Relaxed structures from a DFT study of these cases:
- an O vacancy with added F near the interface of amorphous HfO2 on amorphous InGaZnO4
- an O vacancy near the interface of amorphous HfO2 on amorphous InGaZnO4

They can include metastable forms and reference structures, such as a clean host or a free molecule. Learned potentials proposed many of the starting structures, and made any amorphous part.

A periodic cell (Ga20Hf40In20O159Zn20, charge +2), relaxed in HSE06:
259
Lattice="11 0 0 0 11 0 0 0 26.3517" pbc="T T T"
O 7.902 1.07 0.056
O 6.027 8.425 0.104
In 1.689 9.336 0.253
O 4.297 5.77 0.412
O 5.186 0.092 0.473
O 3.41 8.313 0.655
Ga 0.798 4.297 0.75
O 10.325 5.556 0.8
Zn 5.2 2.028 1.039
In 9.585 2.042 0.976
O 0.183 7.941 1.121
O 7.663 9.782 1.501
Zn 6.943 7.452 1.565
O 7.155 5.39 1.66
In 4.836 9.558 1.814
In 9.685 9.496 1.9
O 0.729 10.273 1.88
In 1.88 1.017 1.963
O 0.719 2.796 2.009
O 1.799 5.342 1.991
Zn 7.249 0.578 2.076
O 3.623 2.139 2.245
Ga 8.975 5.475 2.184
In 3.609 6.602 2.203
O 8.752 7.415 2.288
O 6.589 2.386 2.412
Ga 0.645 6.764 2.482
O 9.22 3.643 2.643
O 9.239 0.829 2.705
O 5.334 7.729 2.766
O 3.208 10.43 2.832
Zn 2.941 3.779 2.92
Zn 6.193 4.194 2.922
O 1.988 7.809 3.117
O 5.855 10.806 3.41
O 4.5 4.888 3.463
O 10.441 5.906 3.603
Ga 1.654 9.595 3.588
Zn 4.254 0.915 3.73
In 0.085 3.835 3.809
Zn 8.148 2.423 3.868
O 10.274 9.239 3.944
O 1.218 0.559 4.121
O 7.642 5.929 4.528
In 9.086 7.543 4.518
In 10.192 0.317 4.624
O 1.979 3.998 4.602
In 5.776 7.121 4.722
Ga 6.835 10.321 4.86
O 3.674 6.805 4.964
O 7.26 8.585 4.984
O 6.786 3.219 5.077
O 10.211 2.6 5.201
O 8.179 0.601 5.258
O 3.754 1.662 5.428
O 2.075 9.393 5.44
In 3.626 4.807 5.565
Ga 7.258 4.772 5.911
In 2.036 0.565 6.1
Zn 5.448 2.104 6.098
Ga 3.008 7.985 6.152
O 5.633 5.571 6.315
O 5.991 0.024 6.359
O 9.912 7.439 6.461
O 10.97 10.683 6.513
O 4.748 8.422 6.76
Zn 0.376 8.735 6.753
Ga 10.657 2.995 6.945
Ga 7.757 0.904 7.098
O 8.34 4.837 7.41
O 1.814 7.388 7.396
O 0.082 4.704 7.453
Ga 4.88 10.092 7.494
O 1.016 1.86 7.607
O 3.302 4.478 7.591
Ga 9.773 6.033 7.584
O 6.501 2.172 7.737
Zn 5.564 6.918 7.734
O 3.147 10.673 7.72
O 9.223 2.099 7.771
Zn 1.752 5.571 8.099
O 8.474 10.538 8.105
In 10.415 0.332 8.445
O 7.22 7.225 8.685
In 7.85 3.374 8.927
O 0.606 9.479 8.854
Zn 2.068 2.204 9.141
O 5.751 10.34 9.075
Ga 2.386 9.918 9.248
Ga 4.235 4.465 9.268
O 4.583 6.346 9.305
O 10.292 6.612 9.337
In 7.597 9.125 9.267
Zn 5.566 1.345 9.458
O 3.978 2.615 9.518
O 3.663 8.808 9.948
O 6.171 4.381 10.042
O 2.431 5.376 10.136
Ga 10.936 8.261 10.073
O 2.195 0.376 10.309
O 7.263 1.846 10.303
O 10.138 0.84 10.422
In 6.401 6.51 10.529
O 9.064 3.891 10.591
Ga 3.221 7.077 10.571
O 9.319 8.98 10.627
Ga 9.69 5.609 10.77
O 1.432 2.705 10.931
Ga 4.962 9.805 10.992
O 1.428 7.867 11.107
O 6.532 8.728 11.086
O 5.092 0.625 11.323
In 8.388 0.55 11.404
In 3.417 1.779 11.53
Zn 0.682 0.476 11.551
Ga 1.79 4.348 11.63
O 8.24 6.358 11.591
Zn 6.832 3.264 11.681
O 0.037 5.092 11.923
O 4.639 6.622 11.922
O 3.601 3.845 12.087
In 9.9 3.173 12.427
In 8.688 8.4 12.563
O 4.231 9.312 12.64
O 0.313 9.917 12.693
O 8.016 2.084 12.889
Ga 4.551 5.089 12.941
Ga 1.099 8.277 12.97
O 10.905 1.552 13.146
O 6.274 4.382 13.236
O 8.312 10.466 13.167
O 10.458 7.383 13.322
Zn 5.53 8.085 13.271
O 2.766 1.043 13.369
O 2.069 6.589 13.467
O 1.34 3.907 13.592
Zn 7.82 5.777 13.606
O 7.268 7.588 13.746
O 9.39 4.574 13.975
Zn 3.456 10.327 13.989
Zn 10.298 10.829 14.028
Hf 0.279 5.65 14.095
Hf 1.478 2.11 14.435
Hf 7.531 0.991 14.67
O 1.898 8.714 14.717
O 4.33 5.318 14.764
O 4.801 8.019 15.146
Hf 3.086 6.971 15.233
O 7.487 2.849 15.494
Hf 5.997 4.25 15.48
O 5.931 0.22 15.608
O 0.828 0.298 15.559
O 9.146 0.463 15.572
O 10.906 2.874 15.704
O 7.332 5.56 15.799
O 1.713 5.534 15.918
O 10.239 6.03 15.874
O 3.564 10.297 15.91
O 2.865 2.375 15.994
Hf 9.212 4.326 16.152
Hf 5.705 9.175 16.521
Hf 1.551 9.647 16.538
O 7.607 8.849 16.572
Hf 10.492 1.268 16.929
O 10.891 8.374 17.047
Hf 4.115 0.88 17.081
O 2.534 7.835 17.128
Hf 1.853 3.545 17.45
O 5.42 4.345 17.358
Hf 0.604 6.494 17.422
O 10.902 4.347 17.598
O 5.27 7.576 17.829
O 8.317 4.647 17.905
Hf 9.011 9.001 17.969
O 10.415 10.626 18.035
O 2.457 10.791 18.027
O 5.704 1.561 18.106
Hf 6.666 6.066 18.124
O 0.92 2.008 18.346
O 9.246 2.085 18.266
O 4.963 10.119 18.287
O 3.333 2.461 18.485
O 2.12 5.264 18.575
O 7.909 10.557 18.762
O 8.107 7.332 18.862
Hf 3.597 8.535 19.007
Hf 5.183 3.304 19.215
O 10.58 6.163 19.203
Hf 9.776 3.915 19.276
O 1.632 7.89 19.592
Hf 9.497 0.559 19.744
O 5.76 5.363 19.683
Hf 2.426 0.946 19.815
Hf 6.279 0.395 19.864
O 9.877 8.88 19.963
O 6.796 2.592 20.231
O 4.468 1.322 20.44
O 8.559 4.97 20.448
Hf 1.324 5.856 20.377
O 2.928 10.004 20.457
O 0.439 0.248 20.559
Hf 9.198 6.935 20.629
O 4.235 7.636 20.597
O 9.619 2.378 20.739
O 0.403 4.108 20.681
O 4.122 3.884 20.841
Hf 0.694 9.169 20.998
O 8.026 0.325 21.11
O 5.932 9.932 21.379
O 2.167 2.107 21.469
Hf 4.592 5.76 21.635
O 0.072 7.085 21.655
Hf 7.628 3.679 21.826
O 7.884 7.796 21.847
Hf 0.266 2.385 21.977
O 2.479 6.017 21.977
O 6.411 5.248 22.257
Hf 4.121 9.276 22.263
Hf 4.111 2.404 22.369
Hf 7.853 9.757 22.414
O 2.025 8.757 22.51
O 10.032 9.584 22.523
O 4.003 0.256 22.838
O 6.194 2.537 22.918
O 8.742 5.354 22.903
O 4.997 7.438 23.056
O 8.848 2.776 23.245
O 4.07 4.336 23.241
O 0.521 0.88 23.447
Hf 1.471 7.04 23.455
O 0.439 3.485 23.594
Hf 7.209 6.682 23.556
O 8.485 0.07 24.033
O 7.197 8.76 24.09
O 3.232 2.125 24.313
Hf 9.651 4.418 24.416
Hf 10.381 10.41 24.372
Hf 7.386 1.948 24.527
O 0.013 6.077 24.508
O 3.92 9.305 24.471
O 6.106 0.331 24.565
O 2.871 6.424 24.692
Hf 4.115 0.267 24.89
O 5.837 5.895 24.88
O 0.611 8.652 24.87
Hf 1.183 2.034 25.037
Hf 3.903 4.388 25.214
O 8.471 6.396 25.216
Hf 4.534 7.463 25.312
O 8.096 3.641 25.489
O 5.416 3.149 25.836
Hf 7.264 10.025 25.788
O 10.812 0.712 25.931
Hf 10.122 7.284 25.85
O 9.283 9.23 25.86
O 10.661 3.236 25.969
O 2.171 3.698 26.015
O 2.375 0.397 26.134
Zn 6.707 4.765 26.242

A periodic cell (Ga20Hf40In20O159Zn20, charge +1, net moment 1 μB), relaxed in HSE06:
259
Lattice="11 0 0 0 11 0 0 0 26.3517" pbc="T T T"
O 7.927 1.032 0.066
O 6.088 8.377 0.104
In 1.743 9.281 0.273
O 4.401 5.706 0.443
O 5.206 0.071 0.492
Ga 0.872 4.311 0.73
O 3.466 8.256 0.681
In 9.585 2.108 0.921
O 10.38 5.566 0.869
Zn 5.251 2.009 1.037
O 0.217 7.937 1.134
O 7.671 9.764 1.517
Zn 6.994 7.461 1.595
O 7.203 5.392 1.69
In 4.867 9.552 1.833
In 1.898 1.02 1.921
In 9.717 9.528 1.874
O 0.763 10.27 1.863
O 0.775 2.825 2
O 1.856 5.361 1.975
Zn 7.293 0.576 2.07
O 3.656 2.138 2.212
Ga 9.016 5.486 2.231
In 3.655 6.592 2.212
O 8.803 7.43 2.3
O 6.629 2.395 2.401
Ga 0.675 6.755 2.486
O 9.251 3.641 2.645
O 9.282 0.833 2.652
O 5.38 7.734 2.773
O 3.223 10.428 2.822
Zn 2.963 3.761 2.916
Zn 6.212 4.202 2.943
O 2.005 7.816 3.13
O 5.87 10.827 3.408
O 4.508 4.894 3.467
O 10.475 5.911 3.63
Ga 1.649 9.61 3.575
Zn 4.254 0.913 3.712
In 0.121 3.839 3.795
Zn 8.157 2.45 3.863
O 10.317 9.284 3.928
O 1.232 0.612 4.088
O 7.678 6.005 4.533
In 9.128 7.602 4.514
In 10.201 0.37 4.582
O 2.006 4.038 4.593
In 5.824 7.209 4.741
Ga 6.851 10.394 4.872
O 6.776 3.319 5.021
O 3.724 6.885 4.951
O 7.306 8.665 4.994
O 8.179 0.702 5.23
O 10.23 2.637 5.195
O 3.755 1.704 5.386
O 2.083 9.46 5.427
In 3.649 4.885 5.532
Ga 7.268 4.845 5.901
In 2.028 0.641 6.075
Zn 5.429 2.199 6.057
Ga 3.033 8.063 6.13
O 5.655 5.66 6.314
O 5.99 0.117 6.35
O 9.936 7.512 6.452
O 10.97 10.742 6.469
Zn 0.406 8.798 6.742
O 4.756 8.54 6.75
Ga 10.655 3.062 6.937
Ga 7.722 1.024 7.086
O 0.08 4.776 7.429
O 8.334 4.937 7.405
O 1.834 7.448 7.355
O 3.319 4.541 7.546
Ga 4.867 10.21 7.501
O 1.015 1.931 7.592
Ga 9.782 6.112 7.579
O 9.197 2.198 7.749
O 6.465 2.312 7.686
Zn 5.557 7.021 7.72
O 3.125 10.773 7.715
Zn 1.756 5.636 8.047
O 8.428 10.628 8.058
In 10.389 0.384 8.371
O 7.166 7.362 8.707
O 0.607 9.553 8.823
In 7.82 3.493 8.907
O 5.703 10.502 9.091
Zn 2.023 2.275 9.174
Ga 4.22 4.588 9.224
O 4.51 6.487 9.261
O 10.241 6.697 9.327
In 7.526 9.27 9.283
Ga 2.364 10.054 9.265
Zn 5.465 1.481 9.494
O 3.913 2.768 9.605
O 6.109 4.528 9.997
O 3.627 8.967 10.02
O 2.385 5.484 10.053
Ga 10.894 8.36 10.053
O 7.199 1.972 10.227
O 2.171 0.515 10.317
O 10.159 0.906 10.313
In 6.292 6.668 10.536
Ga 3.147 7.206 10.541
O 8.995 4.003 10.623
O 9.265 9.054 10.575
Ga 9.596 5.73 10.772
O 1.329 2.833 10.93
O 1.377 7.95 11.079
O 6.449 8.852 11.101
Ga 4.892 9.957 11.103
In 8.429 0.764 11.314
O 4.997 0.796 11.376
Ga 1.656 4.519 11.508
Zn 0.643 0.59 11.552
Zn 6.774 3.411 11.629
O 8.139 6.489 11.585
In 3.31 1.945 11.657
O 10.991 5.291 11.902
O 4.528 6.782 11.886
O 3.323 4.026 12.256
In 9.863 3.341 12.527
In 8.575 8.495 12.502
O 0.234 9.97 12.595
O 7.905 2.229 12.801
O 4.203 9.54 12.789
Ga 4.386 5.294 12.942
Ga 1.033 8.368 12.974
O 8.12 10.572 12.957
O 10.649 1.533 13.058
O 6.125 4.527 13.151
O 2.481 1.142 13.392
O 2.001 6.729 13.434
O 10.351 7.541 13.369
Zn 5.484 8.35 13.458
Zn 7.663 5.9 13.6
O 0.849 3.893 13.721
O 7.195 7.72 13.806
O 9.207 4.764 13.941
Zn 10.112 10.792 13.902
Hf 0.197 5.801 14.139
Zn 3.227 10.438 14.16
Hf 7.226 1.043 14.436
Hf 1.148 2.094 14.546
O 1.866 8.892 14.74
O 4.323 5.56 14.768
Hf 3.028 7.188 15.249
Hf 5.791 4.133 15.306
O 4.722 8.345 15.312
O 8.671 0.1 15.385
O 7.459 2.793 15.432
O 0.463 0.277 15.525
O 5.874 0.06 15.611
O 10.294 2.619 15.618
O 1.631 5.789 15.761
O 7.133 5.415 15.939
O 10.165 5.95 15.933
O 2.421 2.553 16.026
Hf 9.086 4.239 16.066
O 3.186 10.841 16.091
Hf 4.444 1.336 16.615
Hf 9.845 0.979 16.675
Hf 1.39 9.755 16.732
Hf 5.866 9.1 16.776
O 4.899 3.427 16.878
O 7.61 8.216 16.895
O 2.478 7.878 17.148
O 10.856 8.223 17.127
Hf 0.621 6.356 17.412
O 0.071 4.17 17.509
Hf 1.93 3.341 17.79
O 5.225 7.442 17.815
O 8.513 4.625 17.903
Hf 6.978 6.216 17.929
O 10.6 10.568 17.877
O 5.863 1.317 18.071
Hf 9.152 8.784 18.16
O 9.298 1.95 18.31
O 3.456 2.078 18.431
O 2.299 10.22 18.417
O 8.086 10.472 18.537
O 2.196 5.233 18.591
O 5.148 9.858 18.562
O 0.99 2.01 18.887
O 5.949 4.965 18.967
Hf 3.592 8.433 19.02
Hf 5.306 3.088 19.108
Hf 9.959 3.725 19.225
O 8.249 7.198 19.161
O 10.634 6.032 19.277
Hf 9.735 0.393 19.729
O 1.666 7.786 19.716
Hf 6.354 0.194 19.804
Hf 2.59 0.732 19.81
O 10.018 9.049 19.997
O 6.894 2.407 20.192
Hf 1.413 5.817 20.398
O 4.626 1.19 20.468
O 8.682 4.683 20.452
O 4.249 7.377 20.599
O 0.6 0.14 20.706
O 0.486 4.05 20.724
O 3.093 9.835 20.656
O 9.756 2.188 20.767
O 4.364 3.837 20.788
Hf 9.278 6.557 20.895
O 8.155 0.112 20.963
Hf 0.803 9.089 21.093
O 2.352 2.016 21.441
O 6.036 9.823 21.467
Hf 7.604 3.509 21.726
O 0.145 7.003 21.739
Hf 4.577 5.675 21.771
Hf 0.446 2.26 21.878
O 7.994 7.749 21.861
O 6.521 5.219 22.117
O 2.489 5.853 22.076
Hf 4.2 2.292 22.344
Hf 4.222 9.213 22.31
Hf 7.967 9.694 22.409
O 2.112 8.638 22.63
O 10.125 9.502 22.606
O 8.924 5.492 22.815
O 4.08 0.186 22.877
O 6.218 2.441 22.91
O 5.085 7.346 23.106
O 8.766 2.822 23.253
O 4.145 4.242 23.26
O 0.624 0.805 23.466
O 0.443 3.379 23.542
Hf 7.263 6.663 23.534
Hf 1.527 6.942 23.514
O 8.54 0.05 24.029
O 7.274 8.699 24.103
O 3.3 2.071 24.329
Hf 9.704 4.369 24.356
Hf 10.437 10.393 24.399
O 4.004 9.238 24.526
O 6.151 0.286 24.595
Hf 7.37 1.946 24.576
O 0.08 5.993 24.597
O 2.964 6.329 24.729
Hf 4.154 0.213 24.918
O 5.905 5.794 24.864
O 0.639 8.592 24.92
Hf 1.228 2.028 25.012
Hf 4.007 4.319 25.235
O 8.513 6.313 25.204
Hf 4.611 7.393 25.343
O 8.232 3.582 25.576
O 5.562 3.065 25.787
Hf 7.309 9.988 25.786
O 10.831 0.766 25.938
O 10.746 3.292 25.94
Hf 10.153 7.24 25.88
O 9.325 9.212 25.9
O 2.261 3.664 26.027
O 2.4 0.338 26.136
Zn 6.845 4.772 26.251

A periodic cell (Ga20Hf40In20O159Zn20), relaxed in HSE06:
259
Lattice="11 0 0 0 11 0 0 0 26.3517" pbc="T T T"
O 7.906 1.093 0.06
O 6.053 8.43 0.113
In 1.715 9.336 0.243
O 4.355 5.744 0.429
O 5.193 0.105 0.482
Ga 0.85 4.337 0.716
O 3.428 8.298 0.663
In 9.589 2.117 0.924
O 10.386 5.615 0.875
Zn 5.225 2.043 1.012
O 0.189 7.981 1.125
O 7.671 9.804 1.512
Zn 6.964 7.48 1.581
O 7.182 5.418 1.676
In 4.845 9.573 1.81
In 1.886 1.041 1.917
In 9.7 9.53 1.875
O 0.74 10.301 1.862
O 0.739 2.831 1.98
O 1.835 5.365 1.98
Zn 7.269 0.609 2.062
O 3.639 2.158 2.212
Ga 8.997 5.511 2.212
In 3.627 6.617 2.193
O 8.766 7.446 2.314
O 6.597 2.42 2.393
Ga 0.644 6.769 2.46
O 9.234 3.673 2.634
O 9.249 0.888 2.684
O 5.346 7.752 2.775
O 3.208 10.447 2.819
Zn 2.955 3.793 2.898
Zn 6.197 4.223 2.918
O 1.98 7.827 3.108
O 5.858 10.841 3.398
O 4.505 4.903 3.467
O 10.459 5.929 3.627
Ga 1.642 9.618 3.569
Zn 4.244 0.933 3.71
Zn 8.156 2.453 3.849
In 0.099 3.849 3.791
O 10.283 9.286 3.93
O 1.22 0.6 4.104
O 7.648 5.975 4.536
In 9.098 7.588 4.518
In 10.192 0.36 4.603
O 1.989 4.013 4.58
In 5.78 7.17 4.738
O 3.673 6.838 4.95
Ga 6.838 10.366 4.85
O 7.268 8.632 4.983
O 6.786 3.261 5.051
O 10.208 2.635 5.191
O 8.177 0.644 5.252
O 3.747 1.689 5.405
O 2.066 9.428 5.423
In 3.623 4.84 5.55
Ga 7.252 4.808 5.904
In 2.023 0.603 6.09
Zn 5.44 2.142 6.074
Ga 2.997 8.019 6.133
O 5.975 0.067 6.336
O 5.629 5.609 6.308
O 9.903 7.484 6.461
O 10.961 10.723 6.5
O 4.743 8.461 6.733
Zn 0.373 8.775 6.764
Ga 10.633 3.034 6.942
Ga 7.739 0.952 7.097
O 0.064 4.748 7.427
O 8.322 4.878 7.406
O 1.807 7.418 7.375
Ga 4.871 10.13 7.478
O 0.999 1.905 7.595
O 3.288 4.506 7.566
Ga 9.754 6.075 7.585
O 6.475 2.222 7.717
Zn 5.542 6.952 7.735
O 3.129 10.694 7.703
O 9.195 2.147 7.767
Zn 1.734 5.601 8.09
O 8.45 10.575 8.092
In 10.393 0.365 8.433
O 7.177 7.266 8.699
O 0.587 9.515 8.841
In 7.802 3.438 8.938
O 5.741 10.389 9.048
Zn 2.027 2.24 9.16
Ga 4.193 4.518 9.261
O 4.511 6.414 9.275
O 10.242 6.655 9.327
In 7.55 9.172 9.276
Ga 2.365 9.978 9.257
Zn 5.504 1.374 9.447
O 3.931 2.668 9.542
O 6.102 4.452 10.015
O 3.625 8.882 10.003
O 2.388 5.386 10.101
Ga 10.892 8.31 10.071
O 2.158 0.454 10.276
O 7.182 1.933 10.293
O 10.102 0.884 10.394
O 9.044 3.937 10.581
In 6.324 6.57 10.553
Ga 3.152 7.118 10.551
O 9.265 8.994 10.608
Ga 9.622 5.668 10.775
O 1.345 2.737 10.94
O 1.386 7.88 11.07
O 6.471 8.751 11.088
Ga 4.908 9.827 11.093
O 5.033 0.655 11.295
In 8.343 0.648 11.367
Zn 0.656 0.612 11.558
In 3.384 1.832 11.57
Ga 1.691 4.393 11.621
O 8.169 6.397 11.611
Zn 6.725 3.297 11.714
O 10.996 5.206 11.903
O 4.543 6.709 11.886
O 3.476 3.908 12.126
In 9.858 3.232 12.462
In 8.579 8.416 12.546
O 0.309 9.946 12.559
O 4.224 9.404 12.772
O 7.942 2.153 12.886
Ga 4.442 5.196 12.903
Ga 1.06 8.32 12.955
O 8.102 10.485 13.014
O 10.777 1.563 13.197
O 6.149 4.464 13.175
O 2.632 1.022 13.316
O 10.391 7.484 13.35
O 2.01 6.702 13.453
Zn 5.506 8.223 13.46
O 1.173 3.919 13.588
Zn 7.731 5.757 13.706
O 7.211 7.598 13.814
O 9.392 4.598 13.98
Zn 10.326 10.709 13.964
Hf 0.223 5.725 14.12
Zn 3.301 10.338 14.144
Hf 1.433 2.129 14.464
Hf 7.483 0.938 14.605
O 4.241 5.492 14.729
O 1.852 8.86 14.745
Hf 2.988 7.146 15.268
O 4.717 8.225 15.31
Hf 5.647 4.21 15.422
O 8.998 10.867 15.391
O 0.679 0.322 15.519
O 7.337 5.149 15.646
O 8.446 2.342 15.701
O 6.073 10.95 15.701
O 1.636 5.68 15.821
O 2.865 2.621 15.86
O 0.101 2.798 15.934
O 10.189 6.011 15.901
O 3.375 10.745 16.049
Hf 9.176 4.267 16.186
Hf 10.018 1.165 16.579
Hf 4.513 1.301 16.553
Hf 1.328 9.74 16.71
Hf 5.818 9.081 16.763
O 7.507 8.125 16.91
O 2.407 7.869 17.137
O 10.805 8.274 17.123
O 5.388 4.304 17.344
Hf 0.581 6.417 17.43
Hf 1.754 3.363 17.484
O 10.874 4.348 17.649
O 10.482 10.614 17.824
O 8.3 4.642 17.948
O 5.101 7.448 17.897
O 5.839 1.495 18.055
Hf 9.041 8.789 18.123
Hf 6.73 6.129 18.159
O 9.335 1.999 18.289
O 3.466 2.329 18.283
O 2.267 10.278 18.348
O 2.089 5.169 18.545
O 5.112 9.941 18.523
O 1.031 1.976 18.646
O 7.968 10.44 18.565
Hf 3.541 8.527 19.018
Hf 5.216 3.237 19.166
O 8.117 7.214 19.179
Hf 9.814 3.796 19.298
O 10.581 6.15 19.312
Hf 9.667 0.436 19.642
Hf 2.557 0.861 19.683
O 5.828 5.322 19.698
O 1.665 7.795 19.693
Hf 6.31 0.271 19.753
O 9.973 8.969 19.968
O 6.839 2.534 20.183
O 4.558 1.294 20.378
Hf 1.368 5.79 20.364
O 8.621 4.801 20.524
O 0.518 0.185 20.611
O 2.998 9.946 20.614
O 9.706 2.216 20.74
O 0.413 4.053 20.715
O 4.258 7.616 20.658
O 4.175 3.849 20.803
O 8.107 0.187 20.927
Hf 9.248 6.709 20.895
Hf 0.787 9.14 21.035
O 2.269 2.016 21.384
O 5.987 9.939 21.443
Hf 4.658 5.743 21.601
Hf 7.527 3.582 21.749
O 0.15 7.042 21.74
Hf 0.377 2.256 21.868
O 7.91 7.84 21.864
O 2.535 5.946 21.977
Hf 4.124 2.35 22.325
O 6.495 5.236 22.286
Hf 4.181 9.245 22.253
Hf 7.898 9.79 22.389
O 2.074 8.703 22.596
O 10.069 9.565 22.571
O 4.041 0.245 22.848
O 8.931 5.631 22.848
O 6.163 2.457 22.894
O 5.077 7.407 23.088
O 8.735 2.888 23.223
O 4.135 4.302 23.217
O 0.595 0.833 23.45
Hf 1.528 6.977 23.439
O 0.406 3.406 23.523
Hf 7.241 6.743 23.562
O 8.511 0.128 24.015
O 7.241 8.787 24.109
O 3.248 2.126 24.3
Hf 9.683 4.432 24.325
Hf 10.399 10.424 24.369
O 3.966 9.289 24.501
O 6.122 0.338 24.589
Hf 7.339 2.001 24.559
O 0.089 6.035 24.579
O 2.947 6.365 24.693
Hf 4.126 0.258 24.875
O 5.883 5.877 24.891
O 0.62 8.645 24.892
Hf 1.193 2.073 24.996
Hf 3.973 4.376 25.178
O 8.494 6.393 25.241
Hf 4.572 7.446 25.315
O 8.191 3.656 25.524
O 5.526 3.11 25.765
Hf 10.158 7.288 25.85
Hf 7.282 10.042 25.785
O 10.81 0.799 25.922
O 10.705 3.335 25.929
O 9.305 9.258 25.881
O 2.229 3.707 25.998
O 2.383 0.388 26.126
Zn 6.803 4.809 26.238
